Relaxed surfaces of Na2NbTaTe4 (P-6m2)

Miller indices refer to the conventional cell with roughly a = 3.8 Å, c = 16.0 Å. A slab's termination, or an adsorbate's site, needn't be the most stable one. Unless it was free, the lattice is the bulk crystal's, which may come from another functional.

A (0001) slab (4 Na, 2 Nb, 2 Ta and 8 Te atoms), relaxed in r2SCAN+rVV10 with the first 6 atoms held:
16
Lattice="3.7891 0 0 0 6.5629 0 0 0 30.9368" pbc="T T F"
Te 0 2.188 13.229
Te 1.895 5.469 13.229
Na 0 0 15.477
Na 1.895 3.281 15.477
Te 1.895 1.094 17.727
Te 0 4.375 17.727
Na 0 6.553 7.717
Te 0 2.216 9.686
Te 1.895 5.443 9.727
Nb 0 0.02 11.456
Nb 1.895 3.262 11.459
Ta 0 0.023 19.489
Ta 1.895 3.259 19.491
Te 0 4.401 21.208
Te 1.895 1.067 21.254
Na 1.895 3.294 23.242

A (11-20) slab (12 Na, 6 Nb, 6 Ta and 24 Te atoms), relaxed in r2SCAN+rVV10:
48
Lattice="6.5629 0 0 0 16.0368 0 0 0 24.3728" pbc="T T F"
Te 2.319 1.987 7.124
Te 4.253 6.058 7.14
Te 4.253 9.979 7.14
Te 2.319 14.05 7.124
Na 6.557 4.012 7.19
Na 6.557 12.025 7.19
Nb 0.846 0 8.115
Ta 5.73 8.018 8.171
Na 3.292 4.01 9.216
Na 3.292 12.026 9.216
Te 5.447 1.729 9.258
Te 1.131 6.286 9.257
Te 1.131 9.751 9.257
Te 5.447 14.307 9.258
Nb 3.116 0 9.471
Ta 3.439 8.018 9.498
Na 6.558 4.008 11.041
Na 6.558 12.028 11.041
Nb 0.154 0 11.202
Ta 6.397 8.018 11.171
Te 2.29 1.852 11.332
Te 2.29 14.185 11.332
Te 4.262 6.181 11.357
Te 4.262 9.856 11.357
Te 5.572 1.852 13.04
Te 0.981 6.181 13.016
Te 0.981 9.856 13.016
Te 5.572 14.185 13.04
Nb 3.435 0 13.171
Ta 3.116 8.018 13.202
Na 3.276 4.008 13.332
Na 3.276 12.028 13.332
Nb 6.397 0 14.902
Ta 0.157 8.018 14.875
Te 2.165 1.729 15.115
Te 4.413 6.286 15.115
Te 4.413 9.751 15.115
Te 2.165 14.307 15.115
Na 0.01 4.01 15.157
Na 0.01 12.026 15.157
Ta 2.449 8.018 16.202
Nb 4.127 0 16.258
Te 5.6 1.987 17.249
Na 3.276 4.012 17.183
Te 0.972 6.058 17.233
Te 0.972 9.979 17.233
Na 3.276 12.025 17.183
Te 5.6 14.05 17.249

A (0001) slab (2 Na, 1 Nb, 1 Ta and 4 Te atoms), relaxed in r2SCAN+rVV10 with the first 3 atoms held:
8
Lattice="3.7891 0 0 -1.8946 3.2815 0 0 0 28.6863" pbc="T T F"
Nb 0 0 11.463
Te 0 2.188 13.229
Na 0 0 15.477
Na 0 0 7.419
Te 0 2.188 9.696
Te 1.895 1.094 17.719
Ta 0 0 19.486
Te 1.895 1.094 21.238

A (10-12) slab (8 Na, 4 Nb, 4 Ta and 16 Te atoms), relaxed in r2SCAN+rVV10 with the first 12 atoms held:
32
Lattice="3.7891 0 0 0 17.3277 0 0 0 27.0479" pbc="T T F"
Te 0 4.969 11.847
Na 1.895 2.472 12.007
Na 0 11.128 12.004
Te 0 17.304 12.168
Te 0 8.216 13.176
Ta 1.895 6.178 13.524
Nb 0 14.842 13.524
Te 1.895 12.794 13.868
Te 1.895 3.726 14.884
Na 0 1.229 15.044
Na 1.895 9.885 15.041
Te 1.895 16.061 15.205
Te 1.895 15.655 7.982
Na 0 4.267 8.573
Te 1.895 6.566 8.67
Na 1.895 12.48 8.813
Te 1.895 2.016 8.945
Nb 0 17.298 9.245
Te 1.895 9.621 10.166
Ta 0 7.495 10.496
Nb 1.895 15.752 10.809
Te 0 13.741 10.889
Ta 0 5.289 16.221
Te 1.895 7.292 16.153
Nb 1.895 13.522 16.562
Te 0 11.384 16.89
Ta 1.895 3.78 17.776
Te 0 1.744 18.121
Na 0 8.57 18.243
Te 0 14.467 18.394
Na 1.895 16.773 18.409
Te 0 5.403 19.06

A (10-13) slab (8 Na, 4 Nb, 4 Ta and 16 Te atoms), relaxed in r2SCAN+rVV10 with the first 15 atoms held:
32
Lattice="3.7891 0 0 1.8946 18.8173 0 0 0 27.4846" pbc="T T F"
Ta 3.789 6.834 11.645
Te 1.895 8.901 11.631
Te 1.895 18.033 12.102
Na 1.895 1.704 12.346
Te 3.789 4.194 12.591
Nb 1.895 15.384 13.043
Te 3.789 13.307 13.052
Na 3.789 10.247 13.74
Ta 1.895 5.117 14.441
Te 3.789 7.184 14.427
Te 3.789 16.316 14.899
Na 1.895 18.804 15.143
Te 1.895 2.477 15.388
Te 1.895 11.59 15.848
Nb 3.789 13.667 15.84
Te 3.789 17.161 7.692
Na 3.789 14.239 7.942
Na 3.789 3.97 9.231
Te 1.895 1.724 9.324
Nb 1.895 18.481 9.261
Te 1.895 6.189 9.673
Te 1.895 14.608 10.24
Nb 3.789 16.669 10.516
Na 1.895 11.77 11.132
Na 1.895 8.756 16.566
Ta 3.789 3.893 16.922
Te 1.895 5.897 17.194
Te 1.895 14.347 17.803
Te 3.789 0.033 18.239
Ta 1.895 2.096 18.222
Na 3.789 16.568 18.347
Te 3.789 3.497 19.713
